Relaxed structures from a DFT study of one CO molecule in amorphous SiO2 of ordinary density, built by bond switching

They can include metastable forms, forms that only their symmetry keeps from distorting, and reference structures, such as a clean host or a free molecule. Many lattices were held, and may come from another functional. Learned potentials proposed many of the starting structures, and made any amorphous part.

A cell of the film with one added CO (1 C, 73 O and 36 Si atoms), relaxed in r2SCAN+rVV10:
110
Lattice="11.4902 0.0023 0.0494 0.0017 11.7105 0.0344 0.0495 0.0341 11.5699" pbc="T T T"
O 4.95 4.19 0.242
O 2.563 5.824 0.203
O 0.722 7.645 0.255
Si 6.01 7.643 0.266
Si 1.259 2.048 0.351
Si 4.316 2.693 0.383
O 2.729 2.689 0.635
O 1.309 0.495 0.829
Si 8.133 4.224 1.138
O 0.183 2.969 1.157
Si 1.541 6.589 1.208
O 5.071 6.694 1.172
O 7.048 8.427 1.182
Si 6.787 1.533 1.437
O 7.914 2.681 1.525
Si 5.327 5.146 1.509
O 5.226 2.02 1.581
O 9.618 4.677 1.558
O 6.919 5.034 1.862
O 0.594 5.481 1.92
O 9.265 9.262 2.046
Si 11.081 4.215 2.081
O 2.387 7.441 2.317
Si 1.242 11.51 2.314
Si 7.809 8.741 2.542
O 2.156 10.165 2.483
O 11.185 11.058 2.591
O 7.123 0.57 2.662
O 4.35 4.672 2.677
O 0.167 8.476 2.825
Si 10.535 9.616 2.956
Si 1.746 8.704 3.107
O 1.71 0.962 3.29
O 7.069 9.851 3.439
O 7.872 7.446 3.507
O 10.869 3.769 3.634
Si 7.143 11.353 4.007
O 3.432 2.758 4.241
Si 4.19 4.179 4.193
O 10.053 9.635 4.488
Si 2.449 1.541 4.596
O 8.346 3.743 4.57
O 1.986 8.724 4.699
O 5.675 4.037 4.804
Si 9.922 3.604 4.945
O 3.278 5.31 4.882
O 5.824 11.591 4.901
O 8.482 11.625 4.899
O 9.834 6.902 5.068
Si 8.23 7.176 5.056
O 3.264 0.331 5.265
Si 7.114 4.326 5.465
Si 9.801 10.858 5.494
O 1.311 2.054 5.623
O 7.369 5.919 5.601
O 10.14 2.2 5.681
O 0.878 6.239 5.683
O 4.183 9.592 5.679
O 11.191 11.667 5.666
Si 4.531 11.181 5.763
O 7.856 8.404 6.044
O 10.348 4.636 6.119
Si 2.401 5.871 6.105
Si 10.81 6.177 6.133
Si 2.826 8.791 6.083
Si 11.427 1.432 6.255
O 3.096 7.266 6.582
O 7.128 3.606 6.915
O 9.554 10.224 6.951
O 2.381 4.704 7.217
Si 8.277 9.315 7.317
O 2.035 9.558 7.287
O 4.781 11.471 7.337
O 10.546 6.841 7.581
O 7.128 10.382 7.629
O 4.631 3.365 7.694
O 11.491 1.454 7.875
Si 6.172 3.382 8.196
Si 3.132 3.672 8.214
O 2.432 2.231 8.306
Si 5.692 10.552 8.305
O 5.122 9.041 8.501
O 8.641 8.417 8.596
Si 9.51 7.072 8.803
Si 1.222 1.348 8.902
O 8.483 5.845 8.907
Si 1.745 9.903 8.856
O 6.629 2.018 8.96
O 1.589 11.491 9.041
C 9.985 3.502 9.077
O 10.916 4.143 9.219
O 6.245 4.638 9.208
O 0.478 9.073 9.452
O 3.075 4.427 9.649
O 1.404 6.565 9.555
O 3.971 6.924 9.686
O 5.765 11.322 9.711
Si 4.278 8.512 9.775
O 2.949 9.412 9.823
Si 7.377 5.439 10.011
Si 6.032 1.116 10.174
Si 2.779 5.926 10.159
O 10.354 7.169 10.172
Si 0.397 7.651 10.246
O 0.883 1.976 10.358
O 4.645 1.858 10.611
O 6.82 6.774 10.726
O 8.048 4.471 11.113
O 5.124 8.771 11.12
O 6.966 0.968 11.495

A cell of the film with one added CO (1 C, 73 O and 36 Si atoms), relaxed in r2SCAN+rVV10:
110
Lattice="11.4902 0.0023 0.0494 0.0017 11.7105 0.0344 0.0495 0.0341 11.5699" pbc="T T T"
O 4.884 4.171 0.207
O 2.514 5.843 0.186
Si 6.012 7.601 0.199
O 0.686 7.677 0.23
Si 1.195 2.064 0.334
Si 4.278 2.666 0.355
O 2.693 2.639 0.618
O 1.172 0.512 0.815
C 4.292 10.946 0.997
O 0.154 3.014 1.145
Si 8.096 4.187 1.123
O 5.04 6.673 1.091
Si 1.497 6.62 1.189
O 7.003 8.404 1.152
Si 6.769 1.51 1.414
O 7.903 2.647 1.534
O 9.564 4.69 1.547
Si 5.277 5.13 1.464
O 5.211 2.019 1.554
O 6.866 4.997 1.819
O 0.538 5.525 1.904
O 4.775 10.382 1.857
O 9.218 9.214 2.021
Si 11.036 4.25 2.068
O 2.344 7.478 2.296
Si 1.116 11.533 2.304
Si 7.763 8.698 2.518
O 2.03 10.191 2.482
O 7.101 0.52 2.621
O 4.296 4.693 2.645
O 11.07 11.061 2.588
O 0.101 8.462 2.812
Si 10.464 9.597 2.947
Si 1.672 8.718 3.102
O 1.603 0.982 3.275
O 7.071 9.808 3.448
O 7.821 7.39 3.469
O 10.834 3.798 3.619
Si 7.119 11.321 3.981
O 3.335 2.786 4.195
Si 4.136 4.184 4.156
O 8.306 3.738 4.537
O 10.001 9.61 4.484
Si 2.379 1.551 4.566
O 1.913 8.74 4.692
O 5.624 3.998 4.754
O 5.788 11.576 4.85
Si 9.88 3.599 4.92
O 3.264 5.331 4.871
O 8.441 11.605 4.897
Si 8.168 7.137 5.025
O 9.773 6.866 5.058
O 3.234 0.346 5.194
Si 7.058 4.295 5.426
Si 9.751 10.826 5.5
O 1.262 2.03 5.63
O 10.094 2.177 5.621
O 7.299 5.888 5.578
O 0.834 6.216 5.641
O 4.124 9.602 5.636
Si 4.489 11.187 5.708
O 11.133 11.642 5.703
O 7.783 8.375 5.994
O 10.308 4.608 6.114
Si 2.36 5.878 6.082
Si 10.769 6.15 6.111
Si 2.77 8.811 6.067
Si 11.365 1.426 6.252
O 3.027 7.284 6.567
O 7.069 3.563 6.869
O 9.499 10.159 6.943
O 2.347 4.713 7.197
Si 8.21 9.256 7.284
O 2.007 9.595 7.278
O 4.751 11.487 7.28
O 10.535 6.819 7.563
O 7.08 10.342 7.602
O 4.581 3.353 7.687
O 11.405 1.499 7.873
Si 6.129 3.358 8.164
Si 3.082 3.672 8.198
O 2.366 2.24 8.288
Si 5.638 10.548 8.252
O 5.033 9.046 8.417
O 8.547 8.315 8.541
Si 9.483 7.018 8.777
Si 1.708 9.932 8.849
Si 1.142 1.379 8.891
O 6.601 1.997 8.926
O 8.541 5.726 8.908
O 1.516 11.518 9.04
O 6.236 4.619 9.167
O 0.447 9.084 9.427
O 1.335 6.552 9.544
O 3.016 4.425 9.635
O 3.902 6.921 9.635
Si 4.232 8.504 9.711
O 5.722 11.309 9.665
O 2.917 9.429 9.814
Si 7.395 5.366 9.986
Si 5.995 1.099 10.141
Si 2.72 5.926 10.14
O 10.307 7.194 10.151
Si 0.351 7.668 10.225
O 0.809 2.03 10.34
O 4.618 1.858 10.571
O 6.862 6.716 10.7
O 5.155 8.726 11.01
O 8.013 4.369 11.09
O 6.93 0.953 11.465

A cell of the film with one added CO (1 C, 73 O and 36 Si atoms), relaxed in r2SCAN+rVV10:
110
Lattice="11.6134 0.1651 0.2211 0.1657 11.8812 -0.0289 0.2211 -0.0281 11.6669" pbc="T T T"
Si 5.802 10.822 0.426
O 10.498 6.193 0.663
Si 11.6 2.867 1.021
O 11.652 8.615 1.03
Si 1.1 9.666 0.954
Si 9.511 5.016 1.122
O 7.218 11.148 1.128
O 4.441 2.274 1.202
O 11.301 1.305 1.266
O 6.408 4.379 1.534
O 2.48 9.064 1.479
O 1.365 3.103 1.551
O 10.411 3.778 1.646
O 4.786 10.304 1.555
O 9.688 11.387 1.917
O 0.588 10.724 2.057
Si 10.93 0.175 2.348
O 8.574 5.626 2.304
Si 8.159 11.679 2.311
Si 3.76 9.378 2.389
O 7.82 1.401 2.536
O 4.345 7.895 2.685
Si 4.233 2.107 2.785
Si 7.169 4.998 2.828
O 3.373 0.756 3.025
Si 1.765 3.566 3.053
O 1.519 5.149 3.183
O 3.347 3.352 3.303
O 6.192 6.065 3.513
O 6.572 8.652 3.541
O 5.582 2.026 3.667
O 11.52 7.345 3.731
O 7.81 10.918 3.709
O 10.887 0.823 3.826
Si 7.185 2.198 3.801
O 7.524 3.775 3.824
Si 5.487 7.491 3.751
O 9.14 8.634 3.814
O 3.383 10.174 3.776
O 0.914 2.684 4.126
Si 1.047 6.262 4.234
Si 7.782 9.401 4.264
Si 3.209 11.713 4.286
Si 10.178 7.691 4.579
Si 0.343 1.259 4.667
O 1.546 0.18 4.84
O 2.245 7.207 4.758
O 7.856 1.539 5.105
O 9.538 6.259 5.084
O 4.84 7.526 5.229
O 4.071 0.24 5.492
O 0.373 5.472 5.492
Si 3.392 7.3 5.901
O 10.666 8.481 5.915
O 7.519 9.299 5.858
Si 10.445 5.514 6.234
O 11.173 1.642 6.283
O 10.043 4.007 6.527
O 3.395 5.852 6.637
Si 7.683 1.153 6.661
Si 4.844 0.366 6.901
O 3.132 8.539 6.934
O 6.102 1.413 6.951
O 8.142 11.486 7.012
Si 7.143 10.21 7.144
O 5.616 10.769 7.137
Si 10.266 2.579 7.248
Si 10.844 7.97 7.437
O 8.774 1.995 7.502
O 10.325 6.432 7.57
O 0.782 7.846 7.622
O 4.102 3.57 7.867
O 3.842 0.91 8.044
Si 3.856 5.159 8.013
Si 2.053 8.685 8.142
O 9.973 8.952 8.357
O 5.206 5.916 8.518
O 7.263 9.374 8.498
O 1.596 10.189 8.553
O 11.013 2.721 8.667
Si 3.578 2.33 8.782
O 1.994 2.548 8.906
O 2.722 5.411 9.162
Si 0.56 2.128 9.483
O 2.652 8.035 9.491
O 0.595 0.536 9.707
Si 0.842 10.836 9.852
Si 7.231 8.885 10.026
Si 10.162 9.078 9.956
Si 5.649 6.217 10.052
O 6.775 7.35 10.074
O 4.296 2.352 10.235
O 10.933 10.461 10.242
C 8.517 0.476 10.254
Si 2.799 6.615 10.255
O 11.082 7.814 10.383
O 6.314 4.895 10.645
O 8.718 9.039 10.66
O 9.27 1.146 10.78
O 0.314 2.907 10.878
O 4.296 6.587 10.899
O 6.197 9.69 10.945
O 1.601 10.401 11.214
O 6.741 2.49 11.331
O 1.584 6.455 11.305
O 5.323 0.229 11.36
Si 5.25 1.831 11.43
O 8.728 4.392 11.636
Si 7.142 4.023 11.693
Si 11.728 7.27 11.765

A cell of the film with one added CO (1 C, 73 O and 36 Si atoms), relaxed in r2SCAN+rVV10:
110
Lattice="11.6134 0.1651 0.2211 0.1657 11.8812 -0.0289 0.2211 -0.0281 11.6669" pbc="T T T"
Si 5.838 10.802 0.423
O 10.477 6.255 0.703
Si 11.553 2.888 1.034
Si 1.113 9.713 0.95
Si 9.493 5.067 1.135
O 11.662 8.661 1.06
O 7.266 11.119 1.103
O 4.49 2.229 1.17
O 11.199 1.335 1.264
O 2.51 9.119 1.446
O 6.41 4.345 1.516
O 1.333 3.083 1.555
O 4.826 10.328 1.577
O 10.397 3.834 1.667
O 9.705 11.342 1.99
O 0.632 10.789 2.051
O 8.527 5.661 2.302
Si 8.164 11.647 2.321
Si 10.927 0.195 2.367
Si 3.778 9.399 2.384
O 7.827 1.37 2.543
O 4.346 7.91 2.684
Si 4.253 2.1 2.752
Si 7.141 4.982 2.815
O 3.377 0.764 3.014
Si 1.78 3.568 3.038
O 3.37 3.362 3.234
O 1.542 5.154 3.165
O 6.12 6.008 3.505
O 6.609 8.571 3.549
O 5.588 2.029 3.656
O 11.546 7.36 3.718
O 7.76 10.89 3.707
O 10.912 0.859 3.838
Si 7.192 2.182 3.799
O 7.542 3.76 3.799
Si 5.471 7.463 3.754
O 9.166 8.656 3.831
O 3.395 10.183 3.774
O 0.962 2.698 4.146
Si 1.067 6.266 4.218
Si 7.78 9.377 4.274
Si 3.227 11.723 4.28
Si 10.208 7.7 4.572
Si 0.376 1.274 4.679
O 1.568 0.184 4.846
O 2.252 7.22 4.752
O 9.58 6.254 5.048
O 7.847 1.531 5.114
O 4.831 7.524 5.234
O 4.097 0.251 5.477
O 0.401 5.466 5.476
Si 3.382 7.311 5.91
O 10.694 8.469 5.922
O 7.51 9.296 5.867
Si 10.471 5.504 6.205
O 11.212 1.647 6.299
O 10.054 3.996 6.485
O 7.184 5.701 6.506
C 7.013 4.584 6.627
O 3.365 5.863 6.649
Si 7.683 1.16 6.676
Si 4.843 0.368 6.901
O 3.116 8.548 6.945
O 6.101 1.41 6.977
O 8.129 11.488 7.035
O 5.603 10.766 7.141
Si 10.283 2.584 7.242
Si 7.131 10.21 7.15
Si 10.85 7.946 7.442
O 8.802 1.982 7.5
O 10.334 6.406 7.551
O 0.783 7.818 7.649
O 4.047 3.578 7.867
O 3.818 0.912 8.024
Si 3.795 5.164 8.03
Si 2.038 8.688 8.158
O 9.965 8.919 8.36
O 5.147 5.906 8.544
O 7.247 9.378 8.51
O 1.548 10.188 8.551
O 11.031 2.776 8.655
Si 3.581 2.321 8.791
O 2.007 2.537 8.993
O 2.667 5.429 9.18
Si 0.54 2.147 9.498
O 2.652 8.053 9.51
O 0.528 0.552 9.691
Si 0.788 10.853 9.84
Si 7.215 8.851 10.025
Si 10.145 9.081 9.956
Si 5.621 6.195 10.067
O 6.759 7.317 10.055
O 4.369 2.334 10.206
O 10.875 10.488 10.23
Si 2.779 6.63 10.277
O 11.096 7.85 10.408
O 6.298 4.869 10.641
O 8.701 9.009 10.657
O 0.259 2.922 10.889
O 4.277 6.572 10.923
O 6.187 9.639 10.966
O 1.565 10.433 11.195
O 5.393 0.201 11.319
O 6.813 2.467 11.308
O 1.575 6.485 11.341
Si 5.321 1.804 11.4
O 8.735 4.437 11.629
Si 7.161 4.012 11.676
Si 11.725 7.315 11.8

A cell of the film with one added CO (1 C, 73 O and 36 Si atoms), relaxed in r2SCAN+rVV10:
110
Lattice="11.6134 0.1651 0.2211 0.1657 11.8812 -0.0289 0.2211 -0.0281 11.6669" pbc="T T T"
Si 5.774 10.806 0.461
O 10.497 6.24 0.694
Si 1.07 9.713 0.946
Si 11.497 2.906 0.99
O 11.604 8.678 1.043
Si 9.482 5.086 1.142
O 7.16 11.12 1.21
O 11.204 1.353 1.28
O 4.58 2.167 1.286
O 1.315 3.171 1.398
O 2.429 9.087 1.5
O 6.417 4.372 1.562
O 4.698 10.366 1.567
O 10.349 3.826 1.673
O 9.608 11.406 1.926
O 0.549 10.784 2.027
Si 10.852 0.192 2.336
O 8.541 5.693 2.322
Si 3.704 9.414 2.411
Si 8.092 11.696 2.374
O 7.716 1.414 2.599
O 4.323 7.943 2.7
Si 4.237 2.136 2.848
Si 1.698 3.584 2.917
Si 7.155 5.025 2.852
O 3.386 0.794 3.133
O 1.418 5.152 3.141
O 3.284 3.403 3.161
O 6.149 6.084 3.513
O 6.558 8.669 3.585
O 10.793 0.776 3.834
O 5.531 2.15 3.814
O 11.486 7.389 3.751
Si 5.459 7.516 3.766
O 3.315 10.196 3.8
O 7.762 10.959 3.788
Si 7.148 2.247 3.877
O 0.825 2.639 3.917
O 7.539 3.816 3.857
O 9.12 8.713 3.886
Si 0.992 6.255 4.225
Si 7.741 9.439 4.334
Si 3.169 11.725 4.354
Si 0.273 1.268 4.604
Si 10.159 7.746 4.618
O 2.229 7.135 4.775
O 1.493 0.222 4.852
O 9.48 6.327 5.11
O 7.833 1.578 5.17
O 4.807 7.532 5.24
O 0.298 5.477 5.474
O 4.012 0.154 5.603
C 2.753 2.911 5.944
Si 3.369 7.278 5.921
O 7.449 9.335 5.923
O 10.68 8.508 5.958
O 11.108 1.713 6.206
Si 10.379 5.547 6.243
O 1.82 3.344 6.43
O 9.944 4.048 6.53
Si 7.655 1.171 6.722
O 3.425 5.847 6.694
O 3.088 8.528 6.936
Si 4.801 0.384 6.99
O 6.066 1.426 6.992
O 8.098 11.504 7.098
Si 10.235 2.618 7.224
Si 7.098 10.226 7.231
O 5.578 10.799 7.288
Si 10.83 7.984 7.479
O 8.768 2.003 7.55
O 10.293 6.452 7.591
O 0.764 7.835 7.688
O 3.814 0.984 8.124
O 4.174 3.635 8.055
Si 3.886 5.223 8.104
Si 2.035 8.701 8.162
O 9.954 8.976 8.387
O 1.565 10.211 8.541
O 11.081 2.764 8.584
O 5.219 6.019 8.582
O 7.235 9.357 8.567
Si 3.609 2.381 8.93
O 2.036 2.624 9.12
O 2.733 5.489 9.226
Si 0.542 2.171 9.483
O 2.667 8.104 9.523
O 0.587 0.574 9.679
Si 0.825 10.875 9.841
Si 10.152 9.129 9.982
Si 5.658 6.247 10.13
Si 7.234 8.871 10.098
O 6.847 7.316 10.183
O 10.91 10.521 10.249
Si 2.811 6.697 10.312
O 4.354 2.364 10.356
O 11.069 7.86 10.404
O 6.244 4.871 10.691
O 8.718 9.101 10.708
O 4.307 6.665 10.963
O 6.171 9.629 11.025
O 11.72 3.087 11.065
O 1.59 10.435 11.201
O 5.401 0.204 11.317
O 1.585 6.539 11.35
O 6.832 2.482 11.36
Si 5.352 1.8 11.486
O 8.709 4.487 11.636
Si 7.146 4.037 11.715
Si 11.713 7.325 11.79

A cell of the film with one added CO (1 C, 73 O and 36 Si atoms), relaxed in r2SCAN+rVV10:
110
Lattice="11.6134 0.1651 0.2211 0.1657 11.8812 -0.0289 0.2211 -0.0281 11.6669" pbc="T T T"
Si 5.823 10.789 0.404
O 10.479 6.278 0.615
Si 1.119 9.67 0.944
Si 11.588 2.852 0.993
Si 9.526 5.07 1.062
O 11.634 8.651 1.075
O 7.238 11.103 1.11
O 11.156 1.322 1.232
O 4.502 2.235 1.183
O 1.36 3.006 1.548
O 6.451 4.323 1.517
O 2.483 9.053 1.487
O 4.797 10.275 1.527
O 10.455 3.851 1.576
O 0.643 10.797 1.992
O 9.695 11.311 1.958
Si 10.914 0.174 2.329
O 8.583 5.637 2.262
Si 8.161 11.636 2.305
Si 3.777 9.355 2.377
O 7.832 1.362 2.517
O 4.344 7.862 2.669
Si 4.263 2.095 2.763
Si 7.202 4.971 2.801
O 3.399 0.747 3.015
Si 1.773 3.525 3.028
O 1.48 5.101 3.137
O 3.364 3.346 3.25
O 6.202 6.023 3.48
O 6.55 8.619 3.542
O 5.605 2.035 3.659
O 11.518 7.33 3.688
Si 5.482 7.44 3.734
O 7.774 10.893 3.703
O 10.903 0.822 3.806
Si 7.213 2.179 3.78
O 7.582 3.752 3.796
O 9.115 8.608 3.758
O 3.413 10.158 3.762
O 0.952 2.66 4.134
Si 1.026 6.222 4.19
Si 7.767 9.371 4.245
Si 3.225 11.697 4.269
Si 10.165 7.674 4.519
Si 0.36 1.238 4.652
O 2.255 7.122 4.719
O 1.556 0.149 4.82
O 9.522 6.238 5.019
O 7.876 1.512 5.085
O 4.836 7.441 5.212
O 4.078 0.229 5.479
O 0.332 5.466 5.454
O 10.641 8.509 5.838
O 7.526 9.274 5.843
Si 3.38 7.252 5.878
Si 10.41 5.517 6.204
O 11.171 1.635 6.253
Si 7.693 1.131 6.641
O 10.053 4.015 6.594
O 3.372 5.855 6.708
O 3.094 8.535 6.847
Si 4.853 0.354 6.885
O 6.112 1.397 6.924
O 8.142 11.465 7.01
Si 7.143 10.187 7.125
O 5.619 10.754 7.124
Si 10.273 2.548 7.247
Si 10.808 8.02 7.366
O 8.775 1.978 7.481
O 10.201 6.514 7.48
O 0.751 7.803 7.554
O 4.173 3.582 7.886
O 3.857 0.914 8.026
Si 3.913 5.167 8.057
Si 2.029 8.646 8.068
O 10.012 9.035 8.317
C 0.384 4.968 8.463
O 5.258 5.957 8.524
O 7.261 9.34 8.474
O 1.563 10.139 8.495
O 11.022 2.57 8.674
Si 3.615 2.335 8.772
O 2.028 2.582 8.865
O 2.847 5.373 9.282
O 2.672 7.996 9.392
Si 0.627 2.076 9.462
O 0.789 0.506 9.713
O 11.542 5.315 9.711
Si 0.884 10.809 9.82
Si 10.194 9.176 9.919
Si 7.268 8.871 10.009
Si 5.695 6.244 10.065
O 6.882 7.317 10.095
O 4.321 2.323 10.229
O 10.928 10.58 10.206
Si 2.858 6.661 10.282
O 11.154 7.953 10.371
O 8.751 9.104 10.619
O 6.278 4.884 10.663
O 0.362 2.842 10.855
O 4.364 6.707 10.909
O 6.212 9.655 10.921
O 1.636 10.302 11.158
O 5.374 0.201 11.326
O 6.794 2.47 11.281
O 1.626 6.56 11.323
Si 5.303 1.804 11.403
O 8.741 4.428 11.583
Si 7.165 4.007 11.662
Si 11.744 7.344 11.755

A cell of the film with one added CO (1 C, 73 O and 36 Si atoms), relaxed in r2SCAN+rVV10:
110
Lattice="12.2998 -0.1893 0.2126 -0.1886 11.4573 0.0332 0.2144 0.0324 11.7593" pbc="T T T"
Si 1.775 5.144 0.369
O 5.409 11.351 0.372
O 2.455 6.598 0.564
O 6.722 9.039 0.637
O 8.168 -0.066 0.706
Si 9.78 -0.105 0.735
O 10.01 9.821 0.983
O 2.784 4.094 1.145
O 0.318 5.04 1.113
Si 6.117 7.591 1.078
Si 6.619 10.6 1.106
Si 10.535 8.317 1.155
O 4.607 7.792 1.607
Si 1.139 9.27 1.58
O 10.368 0.753 1.936
Si 3.16 7.168 1.916
O 11.984 8.377 1.874
O 9.554 7.509 2.139
O 1.194 10.79 2.158
O 7.001 6.997 2.294
O 2.205 8.375 2.415
O 6.268 10.65 2.68
O 11.309 3.007 2.779
Si 2.878 4.338 2.768
Si 12.255 4.298 2.817
O 3.287 5.913 2.962
Si 8.286 7.513 3.138
Si 10.942 1.499 3.221
O 1.364 4.082 3.303
Si 1.262 0.026 3.595
O 3.784 3.308 3.614
O 11.592 5.448 3.738
O 8.013 9.006 3.729
O 12.218 0.729 3.839
O 2.498 1.007 3.968
Si 6.858 10.091 4.074
O 9.771 1.512 4.305
O 8.546 6.532 4.379
Si 3.227 2.245 4.73
O 0.626 7.588 4.674
O 1.002 10.239 4.653
O 7.521 11.343 4.843
O 5.652 9.368 4.894
O 3.026 8.511 5.139
Si 12.034 6.089 5.165
Si 8.525 1.205 5.25
O 7.594 2.548 5.279
Si 1.427 8.832 5.313
O 4.497 1.693 5.591
O 2.205 3.012 5.73
O 0.593 5.197 5.801
Si 4.323 9.218 5.808
Si 9.095 6.294 5.878
O 10.693 6.53 5.958
O 8.826 4.737 6.227
O 3.773 10.683 6.188
Si 7.608 3.697 6.425
O 6.249 4.546 6.547
Si 1.13 3.884 6.559
Si 4.626 0.558 6.748
O 9.123 0.995 6.746
O 8.335 7.308 6.893
O 0.978 8.963 6.86
O 6.16 0.217 7.21
O 12.161 2.737 7.163
O 4.696 8.434 7.177
O 4.311 5.864 7.497
O 7.735 2.937 7.858
Si 5.383 4.74 7.899
O 7.658 9.66 7.931
O 3.743 0.979 8.035
O 1.814 4.345 7.962
Si 4.037 7.309 8.148
Si 8.748 1.716 8.155
O 4.679 3.363 8.268
O 2.457 7.401 8.315
Si 8.287 8.188 8.252
Si 1.28 8.485 8.362
Si 6.81 10.94 8.454
Si 11.631 2.221 8.605
O 11.96 0.651 8.813
O 10.048 2.392 8.81
O 9.758 8.175 8.895
O 8.037 0.575 9.052
Si 4.046 2.162 9.103
O 6.196 5.241 9.226
O 1.801 9.769 9.189
O 12.297 7.576 9.251
O 7.365 7.55 9.392
Si 1.603 3.797 9.469
O 4.752 7.397 9.603
O 5.756 10.567 9.628
O 2.662 2.613 9.788
O 12.385 3.051 9.784
Si 10.991 8.265 9.913
Si 6.163 6.682 9.979
O 11.312 9.827 10.014
Si 11.86 -0.104 10.238
O 5.118 1.601 10.178
C 9.633 5.057 10.309
O 1.839 4.949 10.557
Si 1.956 10.456 10.636
Si 5.135 0.048 10.656
O 1.003 0.147 10.769
O 3.418 11.058 10.794
O 10.664 0.514 11.14
O 9.38 4.483 11.255
O 10.759 7.685 11.42
O 6.334 6.6 11.581
O 1.747 9.34 11.778

A cell of the film with one added CO (1 C, 73 O and 36 Si atoms), relaxed in r2SCAN+rVV10:
110
Lattice="12.2998 -0.1893 0.2126 -0.1886 11.4573 0.0332 0.2144 0.0324 11.7593" pbc="T T T"
Si 1.794 5.15 0.357
O 5.407 11.365 0.36
O 2.475 6.603 0.553
O 6.718 9.05 0.62
O 8.171 -0.066 0.67
Si 9.781 -0.091 0.714
O 10.033 9.842 0.967
O 2.798 4.097 1.135
O 0.336 5.049 1.099
Si 6.126 7.597 1.06
Si 10.553 8.336 1.136
Si 6.621 10.611 1.087
O 4.623 7.792 1.607
Si 1.161 9.28 1.557
C 6.204 3.66 1.813
O 12.005 8.39 1.849
O 10.346 0.777 1.919
Si 3.174 7.172 1.908
O 6.96 2.833 2.002
O 9.575 7.533 2.126
O 1.216 10.801 2.131
O 7.027 7.004 2.263
O 2.221 8.384 2.399
O 6.281 10.67 2.663
O 11.317 3.018 2.757
Si 2.892 4.343 2.756
Si 12.27 4.304 2.801
O 3.29 5.919 2.957
Si 8.301 7.529 3.116
Si 10.943 1.512 3.199
O 1.376 4.081 3.288
Si 1.268 0.035 3.568
O 3.791 3.313 3.613
O 11.605 5.453 3.722
O 8.019 9.017 3.712
O 12.219 0.731 3.802
O 2.498 1.017 3.953
Si 6.868 10.107 4.058
O 9.785 1.531 4.298
O 8.56 6.54 4.351
O 1.007 10.248 4.624
Si 3.226 2.249 4.724
O 0.633 7.599 4.653
O 7.723 -0.1 4.795
O 5.659 9.386 4.875
Si 12.046 6.098 5.147
O 3.032 8.523 5.121
Si 8.534 1.224 5.236
O 7.599 2.565 5.261
Si 1.433 8.845 5.29
O 4.5 1.696 5.579
O 2.204 3.013 5.725
O 0.61 5.213 5.786
Si 4.331 9.227 5.79
Si 9.104 6.309 5.853
O 10.703 6.536 5.939
O 8.826 4.756 6.214
O 3.779 10.689 6.178
Si 7.608 3.713 6.408
Si 1.135 3.898 6.55
O 6.247 4.558 6.526
Si 4.633 0.562 6.736
O 9.127 1.018 6.734
O 0.978 8.982 6.835
O 8.345 7.335 6.858
O 6.169 0.224 7.195
O 12.155 2.767 7.155
O 4.708 8.436 7.153
O 4.305 5.87 7.475
O 7.733 2.955 7.841
Si 5.378 4.747 7.878
O 7.679 9.679 7.927
O 3.753 0.98 8.026
O 1.822 4.357 7.951
Si 8.752 1.74 8.144
Si 4.038 7.317 8.123
O 4.675 3.366 8.238
Si 8.289 8.195 8.23
O 2.457 7.419 8.283
Si 1.283 8.504 8.336
Si 6.822 10.956 8.443
Si 11.629 2.249 8.599
O 11.964 0.679 8.797
O 10.046 2.422 8.802
O 9.755 8.138 8.887
O 8.042 0.598 9.04
Si 4.051 2.17 9.087
O 6.181 5.241 9.212
O 12.303 7.597 9.231
O 1.805 9.785 9.165
O 7.351 7.549 9.348
Si 1.612 3.809 9.458
O 4.744 7.404 9.583
O 5.766 10.583 9.616
O 2.667 2.618 9.772
O 12.392 3.072 9.776
Si 10.994 8.281 9.893
Si 6.155 6.687 9.956
O 11.287 9.849 9.963
Si 11.857 -0.09 10.214
O 5.128 1.619 10.164
O 1.861 4.959 10.544
Si 5.141 0.065 10.64
Si 1.963 10.467 10.614
O 0.996 0.142 10.753
O 3.42 11.083 10.768
O 10.669 0.531 11.122
O 10.771 7.705 11.401
O 6.336 6.615 11.556
O 1.773 9.346 11.755
